Relaxed structures: Ge/Si0.6875Ge0.1875Sn0.125 on Ge(001)

Each layer is strained to the substrate's lattice, and an alloy is one quasirandom cell.

Bulk Si0.6875Ge0.1875Sn0.125, strained in its (001) plane (6 Ge, 22 Si and 4 Sn atoms), relaxed in r2SCAN+rVV10:
32
Lattice="7.9903 0 0 0 7.9903 0 0 0 11.1364" pbc="T T T"
Si 4.124 3.988 0.614
Si 7.861 4.008 0.592
Si 4.022 0.004 0.736
Ge 7.966 7.965 0.712
Sn 1.966 4 2.028
Si 6.027 4.004 2.033
Si 2.004 7.968 2.084
Si 5.985 7.976 2.079
Si 6.115 1.993 3.327
Si 5.988 5.992 3.398
Si 1.853 1.884 3.457
Si 2.01 6.082 3.526
Sn 4.025 2.069 4.763
Si 4.04 5.935 4.759
Si 7.933 1.956 4.85
Ge 7.949 6.027 4.855
Si 7.895 3.968 6.149
Si 4.104 4.124 6.218
Si 7.928 0.021 6.291
Sn 4.036 7.886 6.374
Sn 1.991 4.014 7.629
Ge 6.015 4.018 7.672
Ge 1.859 7.981 7.757
Si 6.123 7.986 7.792
Si 6.01 1.978 9.072
Si 6.033 6.024 9.091
Ge 1.989 1.947 9.196
Ge 1.968 6.05 9.22
Si 4.062 1.963 10.473
Si 7.931 2.005 10.477
Si 4.062 6.027 10.478
Si 7.93 5.98 10.479

A superlattice of the two layers (56 Ge, 34 Si and 6 Sn atoms), relaxed in r2SCAN:
96
Lattice="7.9903 0 0 0 7.9903 0 0 0 33.6545" pbc="T T T"
Ge 0.005 3.973 0.6
Ge 7.957 0.028 0.65
Ge 3.986 4.125 0.708
Ge 4.025 7.878 0.754
Ge 1.97 4.019 2.082
Ge 6.015 4.017 2.071
Ge 1.972 7.972 2.081
Ge 6.016 7.97 2.138
Ge 2 2 3.48
Ge 5.987 2.013 3.495
Ge 1.958 5.995 3.523
Ge 6.029 5.978 3.539
Ge 0.001 2.004 4.907
Ge 3.99 2.003 4.914
Ge 3.99 5.987 4.907
Ge 0.001 5.989 4.974
Ge 7.987 0.016 6.348
Ge 3.99 3.996 6.337
Ge 3.993 7.989 6.33
Ge 0.001 3.981 6.354
Ge 1.998 0.003 7.757
Ge 5.988 0.003 7.759
Ge 1.998 3.989 7.758
Ge 5.988 3.989 7.76
Ge 1.996 1.999 9.174
Ge 5.989 1.995 9.181
Ge 1.993 5.987 9.169
Ge 5.993 5.991 9.175
Ge 0.002 1.997 10.599
Ge 3.988 1.996 10.585
Ge 0.003 5.984 10.597
Ge 3.988 5.985 10.585
Ge 3.995 3.986 12.004
Ge 7.988 3.991 12.03
Ge 0.013 7.985 12.01
Ge 3.978 7.989 11.988
Ge 2.012 3.984 13.436
Ge 5.976 3.985 13.441
Ge 2.009 7.987 13.444
Ge 5.978 7.988 13.378
Ge 5.981 1.956 14.828
Ge 5.964 6.021 14.81
Ge 2.009 1.995 14.87
Ge 2.024 5.981 14.853
Ge 7.97 5.989 16.186
Ge 4.016 1.97 16.297
Ge 7.971 1.982 16.25
Ge 4.015 6.005 16.307
Si 7.873 4.018 17.518
Si 4.112 3.981 17.628
Ge 0.012 7.944 17.666
Si 3.989 7.989 17.72
Sn 1.945 4.002 19.005
Si 6.047 4.006 18.981
Si 5.994 7.967 19.01
Si 2.001 7.959 19.076
Si 6.13 1.986 20.266
Si 5.996 5.992 20.35
Si 1.843 1.884 20.429
Si 2.008 6.076 20.509
Sn 4.035 2.068 21.706
Si 4.049 5.934 21.72
Si 7.927 1.952 21.815
Ge 7.945 6.029 21.824
Si 7.891 3.966 23.107
Si 4.111 4.119 23.171
Si 7.926 0.023 23.255
Sn 4.041 7.892 23.333
Sn 1.993 4.013 24.579
Ge 6.016 4.018 24.628
Ge 1.858 7.985 24.718
Si 6.127 7.989 24.756
Si 6.016 1.985 26.03
Si 6.037 6.022 26.045
Ge 1.986 1.952 26.158
Ge 1.965 6.049 26.177
Si 4.067 1.966 27.419
Si 7.927 2.02 27.448
Si 4.068 6.032 27.421
Si 7.926 5.975 27.445
Si 4.131 3.994 28.682
Si 7.862 4.016 28.725
Si 4.034 0.009 28.813
Ge 7.955 7.97 28.801
Sn 2.005 4.011 30.123
Si 5.994 4.015 30.14
Si 2.012 7.975 30.133
Si 5.979 7.986 30.186
Si 6.088 2.01 31.44
Si 1.888 1.874 31.515
Si 5.959 5.998 31.514
Si 2.037 6.115 31.589
Sn 4.007 1.987 32.919
Si 7.967 1.976 32.872
Si 4.012 6.024 32.912
Ge 7.976 6.019 32.876
